Relaxed point defects in Ta3Ge (P42/n)

Each is one defect in a periodic cell, named by the atoms that it adds and removes. Nearby atoms may have rearranged, and its site needn't be the most stable one. Unless it was free, the lattice is the bulk crystal's, which may come from another functional.

Sb in place of one Ge atom (Ge15SbTa48), relaxed in r2SCAN:
64
Lattice="0 0 10.4971 0 -10.2545 -5.2486 10.2545 0 5.2486" pbc="T T T"
Ta 2.853 -9.261 -2.784
Sb 0.508 -7.949 -2.467
Ta 5.508 -9.623 -1.228
Ge 2.854 -9.778 -0.163
Ge 2.277 -5.596 -0.176
Ta 1.051 -7.85 0.235
Ta 4.1 -7.509 0.157
Ta 3.433 -3.578 1.146
Ta 1.687 -1.557 1.14
Ta 0.388 -4.491 1.243
Ta 9.601 -9.923 1.359
Ta 5.757 -5.511 1.39
Ta 6.671 -8.57 1.485
Ta 8.635 -6.788 1.453
Ge 5.595 -2.861 2.449
Ta 2.732 -9.212 2.476
Ta 2.382 -6.169 2.47
Ge 0.445 -7.986 2.796
Ge 4.653 -7.398 2.802
Ta 7.855 -4.091 2.783
Ta 1.548 -3.431 3.768
Ta 3.583 -1.696 3.777
Ta 4.496 -4.746 3.859
Ta 0.647 -0.414 3.863
Ta 5.511 -9.623 4.014
Ta 9.862 -5.688 4.036
Ta 8.513 -8.73 4.133
Ta 6.815 -6.675 4.114
Ge 2.861 -9.791 5.07
Ge 2.267 -5.596 5.064
Ta 6.155 -2.745 5.088
Ta 9.213 -2.383 5.09
Ta 1.048 -7.883 5.316
Ta 4.086 -7.512 5.406
Ge 7.967 -4.643 5.432
Ge 7.379 -0.485 5.425
Ta 3.437 -3.576 6.385
Ta 1.687 -1.55 6.393
Ta 0.383 -4.503 6.489
Ta 4.741 -0.634 6.491
Ta 9.615 -9.878 6.634
Ta 5.765 -5.508 6.64
Ta 6.677 -8.579 6.73
Ta 8.693 -6.809 6.729
Ta 2.491 -6.085 7.698
Ge 5.601 -2.857 7.692
Ge 9.774 -2.278 7.697
Ta 7.865 -4.091 8.031
Ta 7.506 -1.041 8.03
Ge 4.684 -7.397 8.052
Ta 1.556 -3.43 9.018
Ta 3.577 -1.691 9.005
Ta 4.509 -4.733 9.116
Ta 0.634 -0.392 9.1
Ta 9.859 -5.756 9.263
Ta 8.552 -8.719 9.354
Ta 6.827 -6.673 9.364
Ta 6.15 -2.747 10.34
Ta 9.227 -2.378 10.342
Ge 7.974 -4.628 10.666
Ge 7.387 -0.494 10.68
Ta 4.75 -0.649 11.721
Ge 9.778 -2.28 12.948
Ta 7.508 -1.045 13.282
